Relaxed structures from a DFT study of interstitial H in amorphous In-Ga oxide (In:Ga = 1:2)

They can include metastable forms and reference structures, such as a clean host or a free molecule. Learned potentials proposed many of the starting structures, and made any amorphous part.

A periodic cell (Ga48HIn24O108, charge -1), relaxed in r2SCAN:
181
Lattice="13.0356 0 0 0 13.0356 0 0 0 13.0356" pbc="T T T"
Ga 10.694 0.612 0.115
O 0.875 1.762 0.211
O 3.727 2.821 0.183
O 1.164 6.45 0.159
O 4.28 10.927 0.213
O 6.441 4.596 0.363
O 6.183 8.712 0.499
O 10.974 2.366 0.555
O 8.788 8.179 0.745
Ga 9.996 9.696 0.692
O 3.869 5.639 0.794
Ga 12.767 3.033 0.881
O 3.353 8.466 0.914
In 2.773 1.068 1.011
Ga 4.788 4.083 1.046
In 5.741 12.193 1.145
In 2.395 10.388 1.244
O 7.958 2.447 1.311
Ga 8.016 4.299 1.338
In 10.414 6.763 1.327
O 0.542 9.294 1.409
O 10.901 12.651 1.654
O 1.552 12.413 1.806
O 0.977 3.996 1.912
Ga 0.955 5.853 1.879
O 8.932 10.656 1.861
O 10.957 8.701 2.019
O 9.114 5.447 2.243
In 4.178 7.099 2.242
In 7.384 9.192 2.171
O 4.323 0.241 2.263
O 7.585 0.04 2.375
O 12.238 6.156 2.367
Ga 9.292 12.32 2.566
In 12.771 12.828 2.726
O 12.493 1.903 2.849
O 4.835 3.595 2.807
O 6.119 10.834 2.774
Ga 12.495 9.155 2.907
O 2.317 6.363 3.044
O 2.292 1.759 3.072
Ga 7.784 1.863 3.109
O 5.901 6.112 3.08
O 2.983 10.573 3.269
O 7.569 3.795 3.435
Ga 1.02 3.042 3.499
O 5.087 8.451 3.53
O 9.574 1.552 3.594
O 12.51 10.906 3.609
In 2.819 12.615 3.617
Ga 4.65 10.155 3.771
O 7.824 8.274 3.97
Ga 11.158 2.545 4.074
Ga 5.952 4.546 4.091
Ga 8.845 5.206 4.086
In 3.927 2.418 4.279
O 10.057 6.663 4.385
O 12.916 8.09 4.367
In 6.84 12.106 4.371
O 9.22 12.148 4.423
O 12.654 3.844 4.493
In 12.074 6.096 4.458
Ga 6.236 7.329 4.535
O 6.828 1.12 4.629
Ga 2.705 5.661 4.721
O 2.295 3.817 4.818
O 10.083 3.969 4.777
O 0.972 12.796 4.767
Ga 9.355 8.222 5
O 7.343 5.812 5.244
Ga 0.305 11.127 5.247
O 3.546 0.612 5.319
O 4.326 6.189 5.287
O 5.071 11.118 5.27
Ga 9.368 0.771 5.429
O 10.464 9.638 5.375
O 11.189 1.275 5.53
O 5.346 3.4 5.452
O 7.548 10.549 5.642
O 1.175 6.136 5.666
O 1.515 9.861 5.766
Ga 1.012 8.027 5.931
Ga 9.294 10.984 6.04
O 5.927 8.171 6.247
Ga 1.924 0.685 6.312
O 8.589 2.217 6.372
In 0.523 4.184 6.404
O 11.739 5.524 6.458
O 0.65 1.979 6.561
In 6.517 2.083 6.567
Ga 9.777 3.577 6.578
Ga 6.034 10.022 6.611
O 2.87 8.074 6.736
O 9.146 7.637 6.83
O 12.299 11.26 6.754
O 9.195 12.631 6.915
Ga 4.492 7.129 7.009
Ga 12.02 1.461 7.155
Ga 7.426 6.1 7.168
Ga 11.419 9.671 7.213
Ga 2.705 9.906 7.242
O 8.973 5.032 7.329
O 12.606 8.213 7.266
O 2.093 12.055 7.267
Ga 10.393 6.32 7.364
O 6.189 0.199 7.481
O 5.649 5.671 7.555
O 3.126 1.464 7.677
O 11.195 3.067 7.673
O 4.466 10.493 7.7
In 4.187 12.67 7.692
O 9.71 10.139 7.776
O 7.085 10.221 8.289
O 6.451 3.141 8.438
O 0.814 4.149 8.419
Ga 8.48 8.826 8.371
In 0.357 11.651 8.568
In 7.934 12.533 8.583
O 12.101 0.439 8.659
O 3.353 4.365 8.67
O 7.484 7.243 8.688
Ga 5.202 4.46 8.907
O 4.688 7.842 8.867
O 1.879 9.676 8.91
Ga 2.8 2.605 8.992
O 10.94 6.147 9.102
O 8.736 1.426 9.221
O 12.075 10.059 9.209
In 11.915 4.251 9.335
O 1.955 7.068 9.341
In 0.229 8.251 9.316
Ga 7.892 2.982 9.626
Ga 1.82 5.263 9.625
In 5.525 10.521 9.746
O 4.177 12.289 9.793
Ga 3.207 8.353 9.878
O 9.511 8.488 9.894
In 10.553 0.87 10.045
Ga 6.121 7.193 10.009
O 8.46 4.665 10.106
O 9.463 11.985 10.184
O 1.316 12.313 10.208
O 4.267 2.49 10.303
O 5.74 5.37 10.439
O 6.775 12.229 10.43
O 1.655 2.495 10.49
O 0.111 5.464 10.489
In 9.503 6.501 10.597
In 10.472 10.174 10.573
O 10.921 2.96 10.66
O 3.771 9.954 10.847
O 6.288 8.905 10.893
In 4.949 0.68 11.072
Ga 2.716 11.51 11.176
O 7.117 2.774 11.334
O 2.706 4.958 11.284
In 0.773 0.81 11.423
O 0.042 8.124 11.401
O 7.624 6.783 11.534
O 3.863 7.58 11.519
Ga 3.058 3.204 11.58
Ga 7.222 4.803 11.619
O 11.752 0.274 11.678
Ga 8.132 11.856 11.697
O 8.759 10.095 12.046
O 2.986 0.196 12.076
Ga 12.686 6.268 12.053
Ga 10.568 3.712 12.328
O 10.863 6.707 12.284
Ga 7.576 8.515 12.28
O 8.937 0.441 12.444
O 1.502 10.629 12.35
Ga 2.896 6.381 12.475
O 11.363 10.155 12.518
Ga 4.543 9.115 12.609
Ga 0.074 9.496 12.642
O 8.973 4.495 12.716
Ga 7.526 1.686 12.758
O 5.932 0.796 12.851
O 12.155 4.502 12.902
H 7.092 11.549 12.994

A periodic cell (Ga48HIn24O108, charge -1), relaxed in HSE06:
181
Lattice="13.0356 0 0 0 13.0356 0 0 0 13.0356" pbc="T T T"
Ga 10.706 0.613 0.116
O 0.901 1.785 0.18
O 3.729 2.826 0.184
O 1.159 6.44 0.159
O 4.265 10.936 0.242
O 6.439 4.596 0.366
O 11.003 2.366 0.547
O 6.196 8.75 0.466
O 8.792 8.192 0.73
Ga 10.005 9.699 0.669
Ga 12.784 3.049 0.827
O 3.864 5.648 0.808
In 2.773 1.075 1.006
O 3.361 8.499 0.982
Ga 4.785 4.093 1.051
In 5.735 12.187 1.142
O 7.946 2.435 1.303
Ga 8.012 4.287 1.335
In 10.4 6.77 1.324
In 2.383 10.409 1.265
O 0.537 9.318 1.409
O 10.91 12.659 1.655
O 8.95 10.664 1.84
O 1.541 12.432 1.806
O 0.93 3.991 1.92
Ga 0.928 5.846 1.875
O 10.966 8.704 1.993
In 7.41 9.207 2.132
O 4.318 0.246 2.237
O 9.097 5.455 2.231
In 4.134 7.093 2.279
O 7.583 0.03 2.385
O 12.22 6.166 2.366
Ga 9.305 12.32 2.568
In 12.77 12.816 2.742
O 4.82 3.601 2.811
O 6.129 10.815 2.758
O 12.49 1.863 2.905
Ga 12.491 9.161 2.905
O 2.286 6.339 3.049
O 2.287 1.781 3.052
Ga 7.808 1.851 3.099
O 5.867 6.116 3.095
O 2.999 10.624 3.275
O 7.562 3.784 3.414
Ga 0.974 3.022 3.497
O 9.583 1.547 3.579
O 5.024 8.44 3.573
O 12.531 10.903 3.62
In 2.823 12.655 3.604
Ga 4.655 10.163 3.763
O 7.819 8.28 3.931
Ga 11.143 2.526 4.096
Ga 5.954 4.538 4.08
Ga 8.845 5.211 4.073
In 3.869 2.472 4.291
In 12.056 6.119 4.449
O 10.043 6.678 4.362
O 12.916 8.097 4.365
In 6.888 12.054 4.358
O 9.238 12.134 4.416
O 12.622 3.847 4.496
Ga 6.244 7.345 4.512
O 7.05 1.046 4.722
Ga 2.661 5.652 4.733
O 2.249 3.814 4.816
O 10.053 3.961 4.773
O 0.988 12.79 4.768
Ga 9.342 8.233 4.99
O 7.342 5.818 5.223
O 3.529 0.653 5.299
O 4.283 6.141 5.307
Ga 0.336 11.125 5.253
O 5.122 11.119 5.253
Ga 9.26 0.796 5.422
O 5.384 3.34 5.415
O 10.464 9.634 5.379
O 11.111 1.288 5.562
O 7.578 10.495 5.627
O 1.138 6.135 5.666
O 1.529 9.853 5.789
Ga 1.002 8.024 5.939
Ga 9.303 10.989 6.042
O 5.916 8.157 6.233
Ga 1.921 0.692 6.313
O 8.588 2.247 6.449
In 0.459 4.189 6.406
O 11.711 5.555 6.434
O 0.63 1.972 6.556
In 6.525 2.076 6.594
Ga 9.781 3.595 6.579
Ga 6.048 10.01 6.598
O 12.314 11.257 6.748
O 9.155 7.653 6.817
O 2.857 8.049 6.75
O 9.118 12.63 6.9
Ga 4.484 7.111 6.99
Ga 11.996 1.473 7.145
Ga 7.422 6.103 7.145
Ga 11.43 9.675 7.203
O 8.965 5.049 7.316
O 12.627 8.233 7.29
Ga 2.719 9.872 7.26
O 2.078 12.073 7.279
Ga 10.377 6.326 7.37
O 6.156 0.225 7.531
O 5.654 5.669 7.546
O 3.125 1.453 7.683
O 11.223 3.108 7.656
O 4.468 10.496 7.682
In 4.17 12.662 7.725
O 9.731 10.146 7.774
O 7.082 10.207 8.266
O 0.802 4.184 8.403
Ga 8.492 8.833 8.357
O 6.447 3.148 8.454
O 12.075 0.45 8.648
In 0.337 11.696 8.558
In 7.923 12.56 8.595
O 3.364 4.351 8.695
O 7.5 7.243 8.656
Ga 5.212 4.477 8.907
O 4.685 7.817 8.867
O 1.935 9.663 8.942
Ga 2.833 2.591 9.001
O 10.926 6.124 9.1
O 12.1 10.085 9.214
O 8.734 1.425 9.26
In 11.919 4.255 9.342
In 0.273 8.3 9.325
O 1.956 7.069 9.385
Ga 7.889 2.988 9.636
Ga 1.814 5.261 9.623
In 5.546 10.504 9.741
O 4.182 12.267 9.807
Ga 3.233 8.34 9.902
O 9.528 8.49 9.876
Ga 6.149 7.192 9.971
In 10.555 0.871 10.056
O 8.476 4.663 10.118
O 9.479 11.989 10.186
O 1.306 12.292 10.215
O 4.267 2.455 10.324
O 5.762 5.386 10.431
O 6.789 12.197 10.42
O 1.667 2.478 10.477
O 0.114 5.446 10.499
In 9.516 6.509 10.593
In 10.478 10.177 10.553
O 10.926 2.96 10.654
O 6.337 8.883 10.834
O 3.817 9.951 10.869
In 4.924 0.652 11.088
Ga 2.717 11.486 11.171
O 7.128 2.787 11.345
O 2.708 4.942 11.283
In 0.79 0.802 11.416
O 0.029 8.13 11.398
O 7.657 6.779 11.534
Ga 3.057 3.19 11.58
Ga 7.239 4.812 11.624
O 3.83 7.6 11.569
O 11.767 0.297 11.678
Ga 8.145 11.853 11.691
Ga 12.682 6.276 12.042
O 8.768 10.095 12.031
O 2.977 0.181 12.077
Ga 10.567 3.707 12.32
O 10.859 6.698 12.289
Ga 7.58 8.521 12.251
O 8.947 0.438 12.447
O 1.521 10.606 12.354
Ga 2.889 6.352 12.476
O 11.367 10.155 12.495
Ga 0.076 9.498 12.64
Ga 7.529 1.679 12.747
O 8.976 4.474 12.725
Ga 4.517 9.124 12.657
O 5.949 0.766 12.826
O 12.149 4.506 12.879
H 7.1 11.543 13

A periodic cell (Ga48HIn24O108, charge +1), relaxed in r2SCAN:
181
Lattice="13.0356 0 0 0 13.0356 0 0 0 13.0356" pbc="T T T"
Ga 10.956 0.463 0.104
O 3.979 2.721 0.13
O 1.131 6.432 0.11
O 4.178 11.082 0.099
O 6.451 4.664 0.312
O 6.178 8.926 0.377
O 11.428 2.186 0.488
Ga 12.998 3.198 0.691
O 3.867 5.639 0.745
O 8.78 8.305 0.667
Ga 9.983 9.81 0.711
In 2.804 1.146 1.022
Ga 4.798 4.082 1.045
O 3.397 8.623 1.017
In 5.712 12.226 1.221
In 2.288 10.442 1.276
O 7.155 2.321 1.407
Ga 7.885 4.105 1.406
In 10.343 6.829 1.369
O 0.495 9.286 1.404
O 10.963 12.58 1.691
O 1.497 12.509 1.753
O 0.982 4.066 1.943
Ga 0.933 5.937 1.865
O 8.891 10.745 1.852
O 10.901 8.772 2.032
O 9.083 5.34 2.08
In 7.387 9.253 2.092
O 4.341 0.317 2.245
In 4.156 7.096 2.215
O 12.223 6.265 2.327
O 7.535 12.984 2.443
Ga 9.313 12.391 2.589
O 6.01 10.783 2.724
O 4.732 3.767 2.849
In 12.763 12.829 2.847
Ga 12.457 9.153 2.922
O 2.288 1.811 3.025
O 12.512 1.86 2.986
O 5.95 6.192 2.993
O 2.297 6.416 3.021
Ga 7.611 1.81 3.16
O 2.919 10.666 3.265
O 7.508 3.811 3.405
O 9.486 1.541 3.498
Ga 0.96 3.046 3.503
O 4.909 8.413 3.639
O 12.572 10.881 3.635
In 2.798 12.7 3.59
Ga 4.552 10.134 3.777
O 7.806 8.352 3.902
Ga 11.108 2.564 4.043
Ga 8.815 5.175 3.972
Ga 5.879 4.671 4.135
O 10.006 6.667 4.175
In 3.912 2.481 4.281
In 12.039 6.116 4.417
O 12.892 8.109 4.386
In 6.806 12.057 4.362
O 9.277 12.143 4.431
O 12.591 3.916 4.46
Ga 6.263 7.393 4.453
O 6.701 1.074 4.647
Ga 2.679 5.642 4.666
O 2.239 3.814 4.806
O 10.003 3.949 4.764
O 0.987 12.793 4.798
Ga 9.336 8.189 4.931
O 7.338 5.834 5.169
O 4.352 6.054 5.21
O 3.538 0.658 5.267
Ga 0.379 11.102 5.26
O 5.068 11.06 5.267
Ga 9.372 0.743 5.409
O 10.46 9.576 5.352
O 11.154 1.318 5.507
O 5.356 3.42 5.457
O 1.166 6.141 5.621
O 7.567 10.56 5.624
O 1.573 9.849 5.829
Ga 1.013 8.008 5.919
Ga 9.325 10.948 6.018
O 5.961 8.124 6.221
Ga 1.966 0.734 6.32
O 8.526 2.146 6.338
In 0.488 4.221 6.367
O 11.685 5.586 6.413
O 0.673 2.019 6.536
In 6.444 2.078 6.582
Ga 9.699 3.518 6.567
Ga 6.05 9.987 6.58
O 9.073 7.564 6.748
O 2.898 7.993 6.682
O 12.285 11.212 6.705
Ga 4.501 7.068 6.909
O 9.3 12.594 6.905
Ga 12.041 1.503 7.11
Ga 7.445 6.141 7.078
Ga 11.44 9.609 7.159
Ga 10.315 6.258 7.347
O 12.653 8.2 7.286
Ga 2.775 9.785 7.276
O 8.901 4.96 7.362
O 2.06 12.159 7.351
O 6.169 0.219 7.538
O 5.677 5.697 7.528
O 3.27 1.496 7.615
O 11.167 3.08 7.641
O 4.47 10.515 7.719
O 9.746 10.059 7.768
In 4.169 12.656 7.824
O 7.079 10.113 8.213
O 0.734 4.266 8.368
Ga 8.476 8.817 8.391
O 6.427 3.154 8.496
In 0.318 11.671 8.488
In 8.022 12.653 8.494
O 12.168 0.461 8.612
O 3.348 4.356 8.643
O 7.582 7.155 8.714
O 4.648 7.864 8.794
Ga 5.18 4.495 8.853
O 1.954 9.591 8.931
Ga 2.933 2.57 8.985
O 10.811 6.119 9.102
O 8.814 1.519 9.19
O 12.117 10.075 9.232
In 11.886 4.264 9.314
In 0.255 8.243 9.334
O 1.953 7.022 9.426
Ga 1.777 5.208 9.627
Ga 7.817 2.942 9.74
In 5.598 10.519 9.7
Ga 6.084 7.266 9.836
Ga 3.207 8.333 9.894
In 10.644 0.906 10.023
O 9.391 8.582 10.028
O 4.275 12.337 9.975
O 9.558 12.087 10.139
O 6.897 12.203 10.215
O 1.608 2.411 10.266
O 1.283 12.046 10.306
O 4.219 2.424 10.378
O 5.64 5.496 10.38
O 8.353 4.546 10.494
O 0.049 5.475 10.494
In 10.471 10.248 10.548
In 9.444 6.535 10.599
O 10.991 2.922 10.659
O 6.386 8.879 10.742
In 5.406 0.805 10.948
O 3.892 9.918 10.868
H 0.965 11.369 10.963
O 6.929 2.263 11.26
O 2.626 4.789 11.286
In 0.876 0.812 11.353
O 12.936 8.125 11.406
Ga 3.119 11.556 11.485
O 11.943 0.164 11.609
Ga 6.965 5.092 11.636
O 3.775 7.569 11.567
Ga 8.177 12.099 11.605
Ga 2.897 3.008 11.665
O 7.662 6.825 11.655
Ga 12.586 6.281 12.045
O 2.867 0.272 12.108
O 8.603 10.369 12.105
Ga 7.591 8.659 12.184
O 10.736 6.647 12.31
O 1.495 10.589 12.3
Ga 10.633 3.488 12.386
Ga 2.844 6.243 12.393
O 9.195 0.484 12.475
O 11.324 10.211 12.506
O 6.633 0.018 12.612
Ga 4.473 9.114 12.614
Ga 0.024 9.473 12.649
Ga 7.811 1.747 12.82
O 1.292 2.24 12.895
O 12.06 4.555 12.902
O 8.925 3.398 12.97

A periodic cell (Ga48HIn24O108, charge +1), relaxed in HSE06:
181
Lattice="13.0356 0 0 0 13.0356 0 0 0 13.0356" pbc="T T T"
Ga 10.963 0.474 0.115
O 3.961 2.733 0.141
O 1.129 6.417 0.113
O 4.179 11.08 0.116
O 6.457 4.643 0.3
O 6.19 8.938 0.366
O 11.446 2.193 0.498
Ga 13.009 3.216 0.649
O 3.877 5.651 0.747
O 8.788 8.31 0.667
Ga 9.999 9.799 0.695
In 2.8 1.151 1.02
Ga 4.796 4.088 1.044
O 3.409 8.641 1.042
In 5.707 12.227 1.223
In 2.291 10.454 1.282
O 7.176 2.304 1.41
Ga 7.893 4.094 1.397
In 10.344 6.828 1.361
O 0.501 9.312 1.396
O 10.971 12.596 1.702
O 8.916 10.741 1.839
O 1.496 12.517 1.763
O 0.942 4.059 1.945
Ga 0.913 5.925 1.865
O 10.924 8.764 2.007
O 9.078 5.346 2.068
In 7.411 9.262 2.072
O 4.334 0.315 2.226
In 4.128 7.097 2.229
O 12.212 6.264 2.332
O 7.541 12.966 2.444
Ga 9.325 12.379 2.595
O 6.025 10.772 2.706
O 4.736 3.756 2.842
Ga 12.464 9.159 2.916
In 12.771 12.82 2.855
O 2.277 1.828 3.008
O 12.499 1.831 3.044
O 5.915 6.191 2.999
O 2.282 6.396 3.015
Ga 7.625 1.794 3.158
O 2.945 10.701 3.254
O 7.512 3.809 3.386
O 9.484 1.538 3.508
Ga 0.924 3.037 3.501
O 12.589 10.879 3.64
In 2.802 12.725 3.585
O 4.876 8.406 3.653
Ga 4.564 10.136 3.76
O 7.798 8.346 3.876
Ga 8.815 5.175 3.96
Ga 11.091 2.551 4.067
Ga 5.888 4.657 4.116
O 9.995 6.67 4.171
In 3.864 2.525 4.281
In 6.836 12.023 4.349
In 12.025 6.131 4.414
Ga 6.256 7.396 4.434
O 12.896 8.111 4.379
O 9.282 12.137 4.433
O 12.569 3.924 4.465
O 6.826 1.025 4.695
Ga 2.65 5.644 4.669
O 2.207 3.82 4.794
O 9.983 3.944 4.766
O 1 12.787 4.797
Ga 9.319 8.188 4.928
O 3.517 0.702 5.249
O 7.33 5.835 5.151
O 4.32 6.031 5.219
O 5.099 11.055 5.246
Ga 0.397 11.103 5.265
Ga 9.311 0.752 5.41
O 5.375 3.384 5.423
O 10.447 9.569 5.354
O 11.097 1.333 5.542
O 1.146 6.144 5.621
O 7.576 10.527 5.61
O 1.579 9.848 5.847
Ga 1.003 8.011 5.923
Ga 9.318 10.945 6.022
O 5.946 8.118 6.201
Ga 1.962 0.744 6.323
O 8.515 2.157 6.386
In 0.449 4.235 6.368
O 11.674 5.619 6.403
O 0.657 2.022 6.53
In 6.439 2.074 6.59
Ga 9.692 3.52 6.568
Ga 6.051 9.978 6.567
O 9.071 7.564 6.741
O 2.885 7.982 6.688
O 12.287 11.208 6.696
Ga 4.49 7.062 6.884
O 9.229 12.588 6.896
Ga 12.026 1.526 7.11
Ga 7.44 6.146 7.059
Ga 11.44 9.611 7.144
O 8.888 4.967 7.343
O 12.665 8.221 7.3
Ga 2.782 9.764 7.289
Ga 10.298 6.25 7.352
O 2.037 12.182 7.364
O 5.674 5.709 7.523
O 6.137 0.257 7.596
O 3.264 1.484 7.628
O 11.175 3.115 7.634
O 4.463 10.532 7.707
O 9.753 10.057 7.761
In 4.144 12.654 7.872
O 7.061 10.079 8.198
O 0.728 4.283 8.358
Ga 8.48 8.816 8.38
O 6.426 3.169 8.507
In 0.283 11.71 8.476
In 8.013 12.708 8.508
O 12.132 0.474 8.6
O 3.362 4.341 8.67
O 7.586 7.156 8.692
O 4.639 7.867 8.785
Ga 5.189 4.515 8.852
Ga 2.955 2.557 9.002
O 1.993 9.579 8.953
O 10.785 6.082 9.104
O 8.824 1.53 9.218
O 12.129 10.095 9.234
In 11.891 4.263 9.322
In 0.288 8.286 9.334
O 1.948 7.021 9.445
Ga 1.773 5.207 9.626
In 5.61 10.503 9.693
Ga 7.812 2.951 9.754
Ga 6.089 7.278 9.791
Ga 3.217 8.322 9.909
In 10.649 0.906 10.04
O 9.417 8.576 10.002
O 4.291 12.322 10.001
O 9.572 12.091 10.15
O 6.915 12.18 10.209
O 1.618 2.396 10.264
O 1.26 12.054 10.285
O 4.218 2.379 10.403
O 5.655 5.525 10.372
O 8.346 4.547 10.514
O 0.051 5.459 10.499
In 10.474 10.247 10.531
In 9.466 6.546 10.612
O 10.994 2.921 10.658
O 6.411 8.863 10.72
In 5.436 0.784 10.941
O 3.928 9.913 10.885
H 0.978 11.372 10.942
O 6.946 2.222 11.258
O 2.627 4.782 11.286
In 0.891 0.802 11.355
O 12.958 8.134 11.398
Ga 3.136 11.542 11.511
O 11.953 0.198 11.622
Ga 6.968 5.128 11.639
O 3.752 7.578 11.589
Ga 8.191 12.088 11.605
Ga 2.897 3.001 11.667
O 7.707 6.83 11.675
Ga 12.596 6.291 12.032
O 2.838 0.248 12.127
O 8.612 10.356 12.093
Ga 7.593 8.661 12.177
O 10.756 6.667 12.314
O 1.51 10.596 12.296
Ga 10.637 3.475 12.385
Ga 2.842 6.231 12.396
O 9.202 0.469 12.491
O 11.33 10.203 12.484
Ga 4.473 9.112 12.633
Ga 0.036 9.483 12.64
O 6.636 13.025 12.611
Ga 7.822 1.732 12.823
O 1.3 2.245 12.881
O 12.051 4.559 12.881
O 8.937 3.376 12.976

A periodic cell (Ga48HIn24O108, charge +1), relaxed in r2SCAN:
181
Lattice="13.0356 0 0 0 13.0356 0 0 0 13.0356" pbc="T T T"
Ga 10.955 0.485 0.112
O 3.943 2.73 0.144
O 1.142 6.443 0.128
O 6.437 4.649 0.311
O 4.277 11.003 0.274
O 6.208 8.868 0.409
O 11.422 2.213 0.518
O 8.83 8.317 0.649
Ga 0.009 3.141 0.658
O 3.869 5.647 0.74
Ga 10.023 9.814 0.766
In 2.861 1.067 0.988
Ga 4.784 4.088 1.048
O 3.358 8.559 0.98
In 2.372 10.459 1.256
In 5.744 12.195 1.264
O 7.19 2.323 1.402
Ga 7.895 4.108 1.384
In 10.35 6.836 1.386
O 0.507 9.409 1.418
O 10.978 12.583 1.691
O 1.531 12.507 1.778
O 1.01 4.008 1.924
Ga 0.944 5.883 1.86
O 8.928 10.734 1.903
O 9.08 5.346 2.073
O 10.946 8.763 2.064
In 7.411 9.248 2.093
In 4.139 7.104 2.229
O 4.37 0.315 2.288
O 12.228 6.204 2.316
O 7.571 12.988 2.452
Ga 9.339 12.397 2.612
O 4.742 3.759 2.845
O 6.08 10.78 2.8
In 12.783 12.805 2.842
Ga 12.503 9.19 2.939
O 12.549 1.821 3.017
O 5.932 6.198 2.989
O 2.295 6.363 3.026
O 2.326 1.768 3.053
Ga 7.645 1.813 3.151
O 2.943 10.655 3.292
O 7.52 3.812 3.401
O 9.521 1.518 3.514
Ga 0.996 3.017 3.509
In 2.804 12.681 3.62
O 4.888 8.424 3.666
O 12.562 10.908 3.712
Ga 4.59 10.16 3.803
O 7.808 8.332 3.897
Ga 8.822 5.17 3.964
Ga 11.138 2.55 4.053
Ga 5.886 4.674 4.121
O 10.015 6.665 4.165
In 3.973 2.427 4.257
In 12.052 6.114 4.409
Ga 6.253 7.392 4.445
O 12.92 8.114 4.388
In 6.857 12.085 4.403
O 12.612 3.9 4.455
O 9.28 12.129 4.46
O 6.66 1.119 4.601
O 10.021 3.944 4.748
Ga 2.674 5.598 4.676
O 2.263 3.765 4.819
Ga 9.326 8.174 4.936
O 1.032 12.782 4.91
O 7.327 5.827 5.157
O 4.335 6.057 5.212
O 3.574 0.602 5.337
O 5.096 11.12 5.295
Ga 9.438 0.711 5.441
O 10.465 9.545 5.392
Ga 0.344 11.114 5.353
O 11.204 1.306 5.53
O 5.351 3.438 5.454
O 1.146 6.117 5.611
O 7.579 10.531 5.636
Ga 1.007 7.996 5.938
O 1.559 9.873 5.911
Ga 9.328 10.917 6.061
O 5.951 8.111 6.219
Ga 1.963 0.809 6.337
O 8.589 2.131 6.327
In 0.454 4.224 6.387
O 11.653 5.585 6.404
In 6.525 2.148 6.542
O 0.664 2.049 6.622
Ga 9.728 3.533 6.557
Ga 6.053 9.964 6.582
O 9.026 7.54 6.736
O 2.861 7.954 6.696
O 12.258 11.154 6.811
Ga 4.485 7.059 6.906
O 9.359 12.563 6.938
Ga 7.426 6.158 7.071
Ga 12.028 1.504 7.168
Ga 11.409 9.524 7.2
O 8.869 4.945 7.342
Ga 10.272 6.248 7.334
O 12.658 8.151 7.321
Ga 2.752 9.707 7.348
O 6.339 0.213 7.356
O 5.661 5.701 7.525
O 1.979 12.251 7.498
In 4.373 12.675 7.522
O 3.278 1.459 7.638
O 11.184 3.11 7.649
O 4.424 10.507 7.661
O 9.715 9.999 7.803
O 7.039 10.122 8.226
O 0.707 4.318 8.388
H 2.124 12.552 8.434
O 6.397 3.148 8.479
Ga 8.417 8.819 8.453
In 8.052 12.658 8.518
O 3.334 4.344 8.634
O 12.091 0.449 8.659
O 7.539 7.161 8.727
In 0.084 11.572 8.698
Ga 5.165 4.502 8.848
O 4.636 7.916 8.787
Ga 2.957 2.548 9.004
O 1.898 9.588 8.988
O 10.737 6.138 9.095
O 8.794 1.54 9.198
In 11.875 4.325 9.337
O 12.008 9.918 9.307
O 2.017 7.029 9.408
In 0.211 8.089 9.406
Ga 1.804 5.225 9.614
In 5.546 10.579 9.69
O 4.296 12.384 9.694
Ga 7.74 2.916 9.769
Ga 6.042 7.302 9.866
Ga 3.203 8.373 9.923
O 1.453 12.296 10.043
In 10.594 0.943 10.084
O 9.278 8.575 10.127
O 9.546 12.088 10.149
O 6.878 12.226 10.217
O 1.604 2.477 10.275
O 4.218 2.465 10.399
O 5.582 5.518 10.377
O 0.009 5.722 10.389
O 8.273 4.541 10.488
In 9.394 6.503 10.624
In 10.385 10.228 10.63
O 10.986 2.972 10.661
O 6.332 8.928 10.769
O 3.849 10.009 10.884
In 5.237 0.729 11.021
Ga 2.798 11.545 11.181
In 0.884 0.801 11.275
O 6.85 2.218 11.264
O 2.568 4.833 11.313
O 12.937 8.174 11.494
O 11.942 0.199 11.613
Ga 6.902 5.105 11.634
O 3.81 7.619 11.563
Ga 8.13 12.124 11.619
Ga 2.895 3.052 11.667
O 7.606 6.835 11.656
O 3.097 0.206 12.026
Ga 12.602 6.312 12.069
O 8.574 10.403 12.134
Ga 7.596 8.679 12.172
O 10.722 6.547 12.325
O 1.497 10.704 12.324
O 9.204 0.519 12.444
Ga 10.655 3.529 12.4
Ga 2.86 6.31 12.407
O 11.312 10.265 12.543
O 6.631 0.005 12.636
Ga 4.503 9.176 12.655
Ga 0.045 9.595 12.65
Ga 7.786 1.75 12.796
O 12.192 4.505 12.79
O 1.311 2.11 12.892
O 8.933 3.422 12.943
